Relaxed surfaces of IrPtSb3 (R-3)

Miller indices refer to the conventional cell with roughly a = 6.8 Å, c = 16.5 Å. A slab's termination, or an adsorbate's site, needn't be the most stable one. Unless it was free, the lattice is the bulk crystal's, which may come from another functional.

A (01-12) slab (6 Ir, 6 Pt and 18 Sb atoms), relaxed in r2SCAN:
30
Lattice="6.6955 0 0 0 6.9905 0 0 0 27.1596" pbc="T T F"
Sb 5.842 2.739 7.008
Sb 2.448 1.444 7.276
Pt 1.44 3.865 8.043
Sb 0.433 6.338 8.024
Ir 4.822 0.561 8.125
Sb 3.831 5.036 8.449
Ir 5.626 3.343 9.574
Pt 2.356 0.148 9.727
Sb 1.285 2.482 10.301
Sb 4.624 1.271 10.563
Sb 5.952 4.615 11.839
Sb 2.583 5.849 12.016
Ir 1.584 3.512 12.681
Pt 5.026 6.919 12.776
Sb 0.53 1.19 13.56
Sb 3.722 2.305 13.599
Pt 5.922 3.567 14.383
Ir 2.668 6.974 14.479
Sb 1.67 4.637 15.144
Sb 4.996 5.87 15.321
Sb 6.324 2.224 16.597
Sb 2.968 1.014 16.858
Pt 1.896 3.347 17.432
Ir 5.322 0.153 17.586
Sb 0.421 5.45 18.711
Ir 6.126 2.934 19.035
Sb 3.819 4.148 19.136
Pt 2.813 6.621 19.117
Sb 1.804 2.051 19.884
Sb 5.105 0.756 20.151

A (2-1-13) slab (8 Ir, 8 Pt and 24 Sb atoms), relaxed in r2SCAN:
40
Lattice="6.6955 0 0 3.0462 11.5449 0 0 0 26.2428" pbc="T T F"
Sb 2.651 0.449 8.447
Sb 5.842 2.01 8.406
Sb 5.26 5.69 8.418
Sb 3.732 9.87 8.458
Sb 1.536 5.205 8.829
Ir 3.907 3.614 8.851
Ir 8.068 11.1 8.877
Sb 7.227 8.601 9.049
Pt 1.508 2.591 9.456
Pt 4.778 7.837 9.937
Pt 0.702 0.146 10.509
Sb 2.554 7.094 11.278
Sb 3.762 3.334 11.358
Sb 8.034 11.027 11.416
Ir 1.414 4.621 11.478
Sb 5.979 6.17 11.737
Ir 7.138 8.645 11.753
Sb 4.758 9.805 11.912
Sb 7.117 2.242 12.078
Pt 4.68 1.518 13.073
Pt 3.855 5.413 13.17
Sb 1.418 4.688 14.164
Sb 6.823 8.671 14.331
Sb 2.556 0.761 14.506
Ir 4.443 9.83 14.49
Ir 7.121 2.31 14.765
Sb 3.547 7.448 14.827
Sb 4.774 3.597 14.884
Sb 9.028 11.381 14.965
Pt 7.833 6.785 15.733
Pt 6.803 10.638 16.306
Pt 7.027 4.34 16.786
Sb 4.354 9.874 17.194
Sb 7 1.725 17.413
Ir 4.628 3.317 17.392
Ir 3.514 7.376 17.366
Sb 3.275 1.241 17.825
Sb 2.693 4.921 17.837
Sb 5.885 6.482 17.795
Sb 7.85 8.605 17.785

A (0001) slab (6 Ir, 6 Pt and 18 Sb atoms), relaxed in r2SCAN:
30
Lattice="6.9905 0 0 -3.4953 6.054 0 0 0 29.939" pbc="T T F"
Pt 0 0 7.706
Sb 2.478 0.039 8.241
Sb 5.718 2.127 8.241
Sb 2.29 3.888 8.241
Ir 0 4.036 9.537
Ir 3.495 2.018 9.717
Sb 1.154 2.058 10.909
Sb -2.289 4.026 10.909
Sb 1.136 6.024 10.909
Pt 0 0 12.128
Pt 0 4.036 12.501
Sb 2.277 0.031 13.65
Sb 5.825 1.957 13.65
Sb 2.384 4.066 13.65
Ir 3.495 2.018 14.834
Ir 0 0 15.105
Sb 4.661 0.061 16.289
Sb 1.218 1.987 16.289
Sb 4.607 4.006 16.289
Pt 0 4.036 17.438
Pt 3.495 2.018 17.811
Sb -1.136 2.048 19.03
Sb 2.289 4.046 19.03
Sb -1.154 6.014 19.03
Ir 0 0 20.222
Ir 0 4.036 20.402
Sb 1.017 1.979 21.698
Sb -2.29 4.184 21.698
Sb 1.273 5.945 21.698
Pt 3.495 2.018 22.233

A (01-15) slab (8 Ir, 8 Pt and 24 Sb atoms), relaxed in r2SCAN:
40
Lattice="6.9905 0 0 3.4953 11.417 0 0 0 26.0219" pbc="T T F"
Sb 5.371 7.408 7.365
Sb 1.995 5.278 7.645
Pt 3.564 3.401 8.347
Sb 4.584 10.054 8.28
Ir 3.01 7.415 8.55
Sb 5.996 3.884 8.887
Ir 7.07 6.312 9.255
Sb 8.042 8.677 9.671
Pt 6.719 10.881 9.692
Sb 2.253 1.909 9.929
Sb 4.702 6.862 10.414
Sb 5.696 0.295 10.696
Pt 3.532 9.328 10.783
Ir 6.948 2.629 10.97
Sb 8.125 5.028 11.297
Sb 5.736 9.983 11.996
Ir 3.482 0.968 12.174
Sb 4.697 3.257 12.225
Pt 3.501 5.586 12.422
Sb 9.348 8.07 12.849
Sb 1.138 1.578 13.172
Pt 6.984 4.062 13.6
Sb 5.789 6.391 13.797
Ir 7.003 8.68 13.848
Sb 8.245 11.082 14.026
Sb 2.361 4.621 14.725
Ir 3.538 7.019 15.052
Pt 6.953 0.32 15.239
Sb 4.79 9.354 15.326
Sb 5.784 2.786 15.608
Sb 8.233 7.739 16.092
Pt 7.263 10.185 16.33
Sb 2.444 0.971 16.351
Ir 3.416 3.337 16.767
Sb 4.49 5.764 17.135
Ir 7.476 2.234 17.472
Pt 6.922 6.248 17.675
Sb 9.397 11.011 17.742
Sb 1.5 4.37 18.377
Sb 5.114 2.24 18.657
